Relaxed surfaces of Ti2SiN (P63/mmc)

Miller indices refer to the conventional cell with roughly a = 3.0 Å, c = 12.7 Å. A slab's termination, or an adsorbate's site, needn't be the most stable one. Unless it was free, the lattice is the bulk crystal's, which may come from another functional.

A (10-10) slab (6 N, 6 Si and 12 Ti atoms), relaxed in r2SCAN:
24
Lattice="2.9705 0 0 0 12.7992 0 0 0 23.2752" pbc="T T F"
Si 1.485 3.2 7.466
Ti 0 1.218 8.318
Ti 0 5.182 8.318
N 1.485 6.407 8.976
N 1.485 12.791 8.976
Si 0 3.2 9.93
Ti 0 7.496 9.891
Ti 0 11.703 9.891
Si 1.485 9.599 10.598
Ti 1.485 1.206 10.812
Ti 1.485 5.193 10.812
N 0 0 11.638
N 0 6.4 11.638
Ti 1.485 7.606 12.463
Ti 1.485 11.593 12.463
Si 1.485 3.2 12.677
Si 0 9.599 13.345
Ti 0 1.096 13.384
Ti 0 5.303 13.384
N 1.485 0.008 14.299
N 1.485 6.392 14.299
Ti 0 7.617 14.957
Ti 0 11.582 14.957
Si 1.485 9.599 15.809

A (10-10) slab with H added as an adsorbate (1 H, 12 N, 12 Si and 24 Ti atoms), relaxed in r2SCAN with the first 32 atoms held:
49
Lattice="5.9411 0 0 0 12.7992 0 0 0 23.2752" pbc="T T F"
Si 1.485 3.2 6.216
Si 4.456 3.2 6.216
Ti 0 1.218 7.068
Ti 2.971 1.218 7.068
Ti 0 5.182 7.068
Ti 2.971 5.182 7.068
N 1.485 6.407 7.726
N 4.456 6.407 7.726
N 1.485 12.791 7.726
N 4.456 12.791 7.726
Ti 0 7.496 8.641
Ti 2.971 7.496 8.641
Ti 0 11.703 8.641
Ti 2.971 11.703 8.641
Si 0 3.2 8.68
Si 2.971 3.2 8.68
Si 1.485 9.599 9.348
Si 4.456 9.599 9.348
Ti 1.485 1.206 9.562
Ti 4.456 1.206 9.562
Ti 1.485 5.193 9.562
Ti 4.456 5.193 9.562
N 0 0 10.388
N 2.971 0 10.388
N 0 6.4 10.388
N 2.971 6.4 10.388
Ti 1.485 7.606 11.213
Ti 4.456 7.606 11.213
Ti 1.485 11.593 11.213
Ti 4.456 11.593 11.213
Si 1.485 3.2 11.427
Si 4.456 3.2 11.427
Si 3.004 9.599 12.046
Si 5.908 9.599 12.046
Ti 2.973 1.072 12.147
Ti 5.939 1.072 12.147
Ti 2.973 5.327 12.147
Ti 5.939 5.327 12.147
N 1.485 6.444 13.037
N 1.485 12.754 13.037
N 4.456 6.426 13.063
N 4.456 12.772 13.063
Ti 0.004 7.682 13.702
Ti 2.966 7.682 13.702
Ti 0.004 11.516 13.702
Ti 2.966 11.516 13.702
Si 4.456 9.599 14.552
Si 1.485 9.599 15.052
H 1.485 9.599 16.559

A (10-10) slab with H added as an adsorbate (1 H, 12 N, 12 Si and 24 Ti atoms), relaxed in r2SCAN with the first 32 atoms held:
49
Lattice="5.9411 0 0 0 12.7992 0 0 0 23.2752" pbc="T T F"
Si 1.485 3.2 6.216
Si 4.456 3.2 6.216
Ti 0 1.218 7.068
Ti 2.971 1.218 7.068
Ti 0 5.182 7.068
Ti 2.971 5.182 7.068
N 1.485 6.407 7.726
N 4.456 6.407 7.726
N 1.485 12.791 7.726
N 4.456 12.791 7.726
Ti 0 7.496 8.641
Ti 2.971 7.496 8.641
Ti 0 11.703 8.641
Ti 2.971 11.703 8.641
Si 0 3.2 8.68
Si 2.971 3.2 8.68
Si 1.485 9.599 9.348
Si 4.456 9.599 9.348
Ti 1.485 1.206 9.562
Ti 4.456 1.206 9.562
Ti 1.485 5.193 9.562
Ti 4.456 5.193 9.562
N 0 0 10.388
N 2.971 0 10.388
N 0 6.4 10.388
N 2.971 6.4 10.388
Ti 1.485 7.606 11.213
Ti 4.456 7.606 11.213
Ti 1.485 11.593 11.213
Ti 4.456 11.593 11.213
Si 1.485 3.2 11.427
Si 4.456 3.2 11.427
Ti 0.003 1.12 12.124
Ti 2.968 1.119 12.125
Ti 0 5.286 12.121
Ti 2.971 5.287 12.121
Si 3.004 9.592 12.07
Si 5.905 9.592 12.075
N 1.486 0.031 13.035
N 4.456 0.041 13.03
N 1.486 6.359 13.006
N 4.456 6.388 13.034
Ti 0.016 7.573 13.732
Ti 2.957 7.578 13.731
Ti 2.993 11.603 13.678
Ti 5.92 11.609 13.679
Si 1.481 9.658 14.243
Si 4.464 9.59 14.557
H 1.488 8.037 15

A (10-10) slab (12 N, 12 Si and 24 Ti atoms), relaxed in r2SCAN with the first 32 atoms held:
48
Lattice="5.9411 0 0 0 12.7992 0 0 0 23.2752" pbc="T T F"
Si 1.485 3.2 6.216
Si 4.456 3.2 6.216
Ti 0 1.218 7.068
Ti 2.971 1.218 7.068
Ti 0 5.182 7.068
Ti 2.971 5.182 7.068
N 1.485 6.407 7.726
N 4.456 6.407 7.726
N 1.485 12.791 7.726
N 4.456 12.791 7.726
Ti 0 7.496 8.641
Ti 2.971 7.496 8.641
Ti 0 11.703 8.641
Ti 2.971 11.703 8.641
Si 0 3.2 8.68
Si 2.971 3.2 8.68
Si 1.485 9.599 9.348
Si 4.456 9.599 9.348
Ti 1.485 1.206 9.562
Ti 4.456 1.206 9.562
Ti 1.485 5.193 9.562
Ti 4.456 5.193 9.562
N 0 0 10.388
N 2.971 0 10.388
N 0 6.4 10.388
N 2.971 6.4 10.388
Ti 1.485 7.606 11.213
Ti 4.456 7.606 11.213
Ti 1.485 11.593 11.213
Ti 4.456 11.593 11.213
Si 1.485 3.2 11.427
Si 4.456 3.2 11.427
Ti 0 1.098 12.135
Ti 2.97 1.098 12.135
Ti 0 5.302 12.135
Ti 2.97 5.302 12.135
Si 0 9.599 12.085
Si 2.971 9.599 12.085
N 1.485 0.006 13.044
N 4.456 0.006 13.044
N 1.485 6.393 13.044
N 4.456 6.393 13.044
Ti 0 7.619 13.705
Ti 2.971 7.619 13.705
Ti 0 11.58 13.705
Ti 2.971 11.58 13.705
Si 1.485 9.599 14.558
Si 4.456 9.599 14.557

A (10-10) slab with OH added as an adsorbate (1 H, 12 N, 1 O, 12 Si and 24 Ti atoms), relaxed in r2SCAN with the first 32 atoms held:
50
Lattice="5.9411 0 0 0 12.7992 0 0 0 23.2752" pbc="T T F"
Si 1.485 3.2 6.216
Si 4.456 3.2 6.216
Ti 0 1.218 7.068
Ti 2.971 1.218 7.068
Ti 0 5.182 7.068
Ti 2.971 5.182 7.068
N 1.485 6.407 7.726
N 4.456 6.407 7.726
N 1.485 12.791 7.726
N 4.456 12.791 7.726
Ti 0 7.496 8.641
Ti 2.971 7.496 8.641
Ti 0 11.703 8.641
Ti 2.971 11.703 8.641
Si 0 3.2 8.68
Si 2.971 3.2 8.68
Si 1.485 9.599 9.348
Si 4.456 9.599 9.348
Ti 1.485 1.206 9.562
Ti 4.456 1.206 9.562
Ti 1.485 5.193 9.562
Ti 4.456 5.193 9.562
N 0 0 10.388
N 2.971 0 10.388
N 0 6.4 10.388
N 2.971 6.4 10.388
Ti 1.485 7.606 11.213
Ti 4.456 7.606 11.213
Ti 1.485 11.593 11.213
Ti 4.456 11.593 11.213
Si 1.485 3.2 11.427
Si 4.456 3.2 11.427
Ti 2.973 1.122 12.119
Ti 5.939 1.122 12.119
Ti 0.012 5.294 12.112
Ti 2.958 5.294 12.112
Si 0.067 9.564 12.152
Si 2.904 9.564 12.152
N 4.456 6.36 12.902
N 4.456 0.041 13.033
N 1.485 0.054 13.033
N 1.485 6.388 13.074
Ti 0.018 11.631 13.677
Ti 2.953 11.631 13.677
Ti 3.047 7.485 13.884
Ti 5.865 7.485 13.884
Si 4.456 9.671 14.332
Si 1.485 9.577 14.567
O 4.456 6.862 15.316
H 4.456 7.343 16.15

A (10-10) slab with OH added as an adsorbate (1 H, 12 N, 1 O, 12 Si and 24 Ti atoms), relaxed in r2SCAN with the first 32 atoms held:
50
Lattice="5.9411 0 0 0 12.7992 0 0 0 23.2752" pbc="T T F"
Si 1.485 3.2 6.216
Si 4.456 3.2 6.216
Ti 0 1.218 7.068
Ti 2.971 1.218 7.068
Ti 0 5.182 7.068
Ti 2.971 5.182 7.068
N 1.485 6.407 7.726
N 4.456 6.407 7.726
N 1.485 12.791 7.726
N 4.456 12.791 7.726
Ti 0 7.496 8.641
Ti 2.971 7.496 8.641
Ti 0 11.703 8.641
Ti 2.971 11.703 8.641
Si 0 3.2 8.68
Si 2.971 3.2 8.68
Si 1.485 9.599 9.348
Si 4.456 9.599 9.348
Ti 1.485 1.206 9.562
Ti 4.456 1.206 9.562
Ti 1.485 5.193 9.562
Ti 4.456 5.193 9.562
N 0 0 10.388
N 2.971 0 10.388
N 0 6.4 10.388
N 2.971 6.4 10.388
Ti 1.485 7.606 11.213
Ti 4.456 7.606 11.213
Ti 1.485 11.593 11.213
Ti 4.456 11.593 11.213
Si 1.485 3.2 11.427
Si 4.456 3.2 11.427
Si 2.971 9.586 11.931
Ti 0 1.105 12.12
Ti 2.971 1.079 12.145
Ti 0 5.305 12.113
Ti 2.97 5.316 12.141
Si 0 9.558 12.252
N 1.507 0 13.041
N 4.434 -0.001 13.041
N 1.497 6.415 13.014
N 4.444 6.415 13.014
Ti 2.97 7.733 13.643
Ti 2.97 11.456 13.663
Ti 0 11.68 13.717
Ti 0 7.297 14.077
Si 1.222 9.588 14.558
Si 4.719 9.589 14.558
O 0 6.441 15.689
H 0.005 6.75 16.596

A (10-10) slab with H added as an adsorbate (1 H, 12 N, 12 Si and 24 Ti atoms), relaxed in r2SCAN with the first 32 atoms held:
49
Lattice="5.9411 0 0 0 12.7992 0 0 0 23.2752" pbc="T T F"
Si 1.485 3.2 6.216
Si 4.456 3.2 6.216
Ti 0 1.218 7.068
Ti 2.971 1.218 7.068
Ti 0 5.182 7.068
Ti 2.971 5.182 7.068
N 1.485 6.407 7.726
N 4.456 6.407 7.726
N 1.485 12.791 7.726
N 4.456 12.791 7.726
Ti 0 7.496 8.641
Ti 2.971 7.496 8.641
Ti 0 11.703 8.641
Ti 2.971 11.703 8.641
Si 0 3.2 8.68
Si 2.971 3.2 8.68
Si 1.485 9.599 9.348
Si 4.456 9.599 9.348
Ti 1.485 1.206 9.562
Ti 4.456 1.206 9.562
Ti 1.485 5.193 9.562
Ti 4.456 5.193 9.562
N 0 0 10.388
N 2.971 0 10.388
N 0 6.4 10.388
N 2.971 6.4 10.388
Ti 1.485 7.606 11.213
Ti 4.456 7.606 11.213
Ti 1.485 11.593 11.213
Ti 4.456 11.593 11.213
Si 1.485 3.2 11.427
Si 4.456 3.2 11.427
Si 2.964 9.599 11.962
Ti 5.936 1.089 12.134
Ti 5.936 5.311 12.134
Ti 2.96 1.063 12.155
Ti 2.96 5.337 12.155
Si 0.079 9.599 12.154
N 4.428 6.438 13.036
N 4.428 12.761 13.036
N 1.48 6.422 13.062
N 1.48 12.777 13.062
Ti 5.914 7.593 13.716
Ti 2.953 7.753 13.679
Ti 2.953 11.445 13.679
Ti 5.914 11.606 13.716
Si 1.239 9.599 14.571
Si 4.613 9.599 15.056
H 4.496 9.599 16.559

A (10-10) slab with H added as an adsorbate (1 H, 12 N, 12 Si and 24 Ti atoms), relaxed in r2SCAN with the first 32 atoms held:
49
Lattice="5.9411 0 0 0 12.7992 0 0 0 23.2752" pbc="T T F"
Si 1.485 3.2 6.216
Si 4.456 3.2 6.216
Ti 0 1.218 7.068
Ti 2.971 1.218 7.068
Ti 0 5.182 7.068
Ti 2.971 5.182 7.068
N 1.485 6.407 7.726
N 4.456 6.407 7.726
N 1.485 12.791 7.726
N 4.456 12.791 7.726
Ti 0 7.496 8.641
Ti 2.971 7.496 8.641
Ti 0 11.703 8.641
Ti 2.971 11.703 8.641
Si 0 3.2 8.68
Si 2.971 3.2 8.68
Si 1.485 9.599 9.348
Si 4.456 9.599 9.348
Ti 1.485 1.206 9.562
Ti 4.456 1.206 9.562
Ti 1.485 5.193 9.562
Ti 4.456 5.193 9.562
N 0 0 10.388
N 2.971 0 10.388
N 0 6.4 10.388
N 2.971 6.4 10.388
Ti 1.485 7.606 11.213
Ti 4.456 7.606 11.213
Ti 1.485 11.593 11.213
Ti 4.456 11.593 11.213
Si 1.485 3.2 11.427
Si 4.456 3.2 11.427
Si 2.995 9.572 12.021
Ti 0.001 1.127 12.109
Ti 2.968 1.098 12.134
Ti 0.004 5.29 12.107
Ti 2.99 5.314 12.132
Si 5.884 9.577 12.214
N 1.508 6.372 12.946
N 1.506 0.023 13.034
N 4.433 0.034 13.031
N 4.457 6.409 13.066
Ti 2.992 11.501 13.66
Ti 5.932 11.716 13.704
Ti 2.935 7.649 13.793
Ti 0.097 7.452 13.86
Si 1.244 9.668 14.435
Si 4.727 9.592 14.608
H 1.58 7.324 15.131

A (10-10) slab (12 N, 12 Si and 24 Ti atoms), relaxed in r2SCAN with the first 32 atoms held:
48
Lattice="5.9411 0 0 0 12.7992 0 0 0 23.2752" pbc="T T F"
Si 1.485 3.2 6.216
Si 4.456 3.2 6.216
Ti 0 1.218 7.068
Ti 2.971 1.218 7.068
Ti 0 5.182 7.068
Ti 2.971 5.182 7.068
N 1.485 6.407 7.726
N 4.456 6.407 7.726
N 1.485 12.791 7.726
N 4.456 12.791 7.726
Ti 0 7.496 8.641
Ti 2.971 7.496 8.641
Ti 0 11.703 8.641
Ti 2.971 11.703 8.641
Si 0 3.2 8.68
Si 2.971 3.2 8.68
Si 1.485 9.599 9.348
Si 4.456 9.599 9.348
Ti 1.485 1.206 9.562
Ti 4.456 1.206 9.562
Ti 1.485 5.193 9.562
Ti 4.456 5.193 9.562
N 0 0 10.388
N 2.971 0 10.388
N 0 6.4 10.388
N 2.971 6.4 10.388
Ti 1.485 7.606 11.213
Ti 4.456 7.606 11.213
Ti 1.485 11.593 11.213
Ti 4.456 11.593 11.213
Si 1.485 3.2 11.427
Si 4.456 3.2 11.427
Si 2.97 9.599 11.977
Ti 0.001 1.114 12.122
Ti 2.971 1.084 12.144
Ti 0.001 5.286 12.122
Ti 2.971 5.316 12.144
Si 0.001 9.599 12.184
N 1.503 0.007 13.043
N 4.439 0.007 13.043
N 1.503 6.392 13.043
N 4.439 6.393 13.043
Ti 0.001 7.517 13.724
Ti 2.972 7.716 13.674
Ti 2.972 11.483 13.674
Ti 0.001 11.682 13.724
Si 1.264 9.599 14.567
Si 4.682 9.599 14.566

A (10-10) slab (12 N, 12 Si and 24 Ti atoms), relaxed in HSE06+D4 with the first 32 atoms held:
48
Lattice="5.9411 0 0 0 12.7992 0 0 0 23.2752" pbc="T T F"
Si 1.485 3.2 6.216
Si 4.456 3.2 6.216
Ti 0 1.218 7.068
Ti 2.971 1.218 7.068
Ti 0 5.182 7.068
Ti 2.971 5.182 7.068
N 1.485 6.407 7.726
N 4.456 6.407 7.726
N 1.485 12.791 7.726
N 4.456 12.791 7.726
Ti 0 7.496 8.641
Ti 2.971 7.496 8.641
Ti 0 11.703 8.641
Ti 2.971 11.703 8.641
Si 0 3.2 8.68
Si 2.971 3.2 8.68
Si 1.485 9.599 9.348
Si 4.456 9.599 9.348
Ti 1.485 1.206 9.562
Ti 4.456 1.206 9.562
Ti 1.485 5.193 9.562
Ti 4.456 5.193 9.562
N 0 0 10.388
N 2.971 0 10.388
N 0 6.4 10.388
N 2.971 6.4 10.388
Ti 1.485 7.606 11.213
Ti 4.456 7.606 11.213
Ti 1.485 11.593 11.213
Ti 4.456 11.593 11.213
Si 1.485 3.2 11.427
Si 4.456 3.2 11.427
Si 2.971 9.599 11.909
Ti 0 1.114 12.088
Ti 2.971 1.078 12.117
Ti 0 5.286 12.089
Ti 2.97 5.321 12.118
Si 0 9.6 12.089
N 1.501 0.017 13.008
N 4.44 0.017 13.008
N 1.501 6.383 13.008
N 4.44 6.383 13.008
Ti 2.97 7.712 13.595
Ti 2.97 11.486 13.595
Ti 0 7.514 13.652
Ti 0 11.686 13.652
Si 1.264 9.599 14.43
Si 4.677 9.6 14.43

A (10-10) slab with H added as an adsorbate (1 H, 12 N, 12 Si and 24 Ti atoms), relaxed in HSE06+D4 with the first 32 atoms held:
49
Lattice="5.9411 0 0 0 12.7992 0 0 0 23.2752" pbc="T T F"
Si 1.485 3.2 6.216
Si 4.456 3.2 6.216
Ti 0 1.218 7.068
Ti 2.971 1.218 7.068
Ti 0 5.182 7.068
Ti 2.971 5.182 7.068
N 1.485 6.407 7.726
N 4.456 6.407 7.726
N 1.485 12.791 7.726
N 4.456 12.791 7.726
Ti 0 7.496 8.641
Ti 2.971 7.496 8.641
Ti 0 11.703 8.641
Ti 2.971 11.703 8.641
Si 0 3.2 8.68
Si 2.971 3.2 8.68
Si 1.485 9.599 9.348
Si 4.456 9.599 9.348
Ti 1.485 1.206 9.562
Ti 4.456 1.206 9.562
Ti 1.485 5.193 9.562
Ti 4.456 5.193 9.562
N 0 0 10.388
N 2.971 0 10.388
N 0 6.4 10.388
N 2.971 6.4 10.388
Ti 1.485 7.606 11.213
Ti 4.456 7.606 11.213
Ti 1.485 11.593 11.213
Ti 4.456 11.593 11.213
Si 1.485 3.2 11.427
Si 4.456 3.2 11.427
Si 2.967 9.599 11.881
Ti 2.96 1.049 12.131
Ti 5.938 1.08 12.105
Ti 5.938 5.319 12.105
Ti 2.96 5.351 12.131
Si 0.04 9.599 12.055
N 1.48 6.42 13.027
N 4.429 6.43 13.007
N 1.48 12.778 13.027
N 4.429 12.768 13.007
Ti 5.914 7.594 13.647
Ti 2.961 7.753 13.608
Ti 2.961 11.446 13.608
Ti 5.914 11.605 13.647
Si 1.238 9.599 14.439
Si 4.603 9.599 14.954
H 4.499 9.599 16.458

A (10-10) slab with OH added as an adsorbate (1 H, 12 N, 1 O, 12 Si and 24 Ti atoms), relaxed in HSE06+D4 with the first 32 atoms held:
50
Lattice="5.9411 0 0 0 12.7992 0 0 0 23.2752" pbc="T T F"
Si 1.485 3.2 6.216
Si 4.456 3.2 6.216
Ti 0 1.218 7.068
Ti 2.971 1.218 7.068
Ti 0 5.182 7.068
Ti 2.971 5.182 7.068
N 1.485 6.407 7.726
N 4.456 6.407 7.726
N 1.485 12.791 7.726
N 4.456 12.791 7.726
Ti 0 7.496 8.641
Ti 2.971 7.496 8.641
Ti 0 11.703 8.641
Ti 2.971 11.703 8.641
Si 0 3.2 8.68
Si 2.971 3.2 8.68
Si 1.485 9.599 9.348
Si 4.456 9.599 9.348
Ti 1.485 1.206 9.562
Ti 4.456 1.206 9.562
Ti 1.485 5.193 9.562
Ti 4.456 5.193 9.562
N 0 0 10.388
N 2.971 0 10.388
N 0 6.4 10.388
N 2.971 6.4 10.388
Ti 1.485 7.606 11.213
Ti 4.456 7.606 11.213
Ti 1.485 11.593 11.213
Ti 4.456 11.593 11.213
Si 1.485 3.2 11.427
Si 4.456 3.2 11.427
Si 2.971 9.584 11.875
Ti 0 1.104 12.081
Ti 2.971 1.071 12.116
Ti 0 5.324 12.086
Ti 2.971 5.327 12.118
Si 0 9.57 12.124
N 1.505 0.011 13.006
N 4.436 0.011 13.006
N 1.496 6.411 12.981
N 4.445 6.412 12.981
Ti 2.97 7.731 13.568
Ti 2.971 11.464 13.591
Ti 0 11.667 13.632
Ti 0 7.299 14.027
Si 1.229 9.586 14.412
Si 4.712 9.586 14.413
O 0.001 6.484 15.64
H 5.934 6.726 16.562
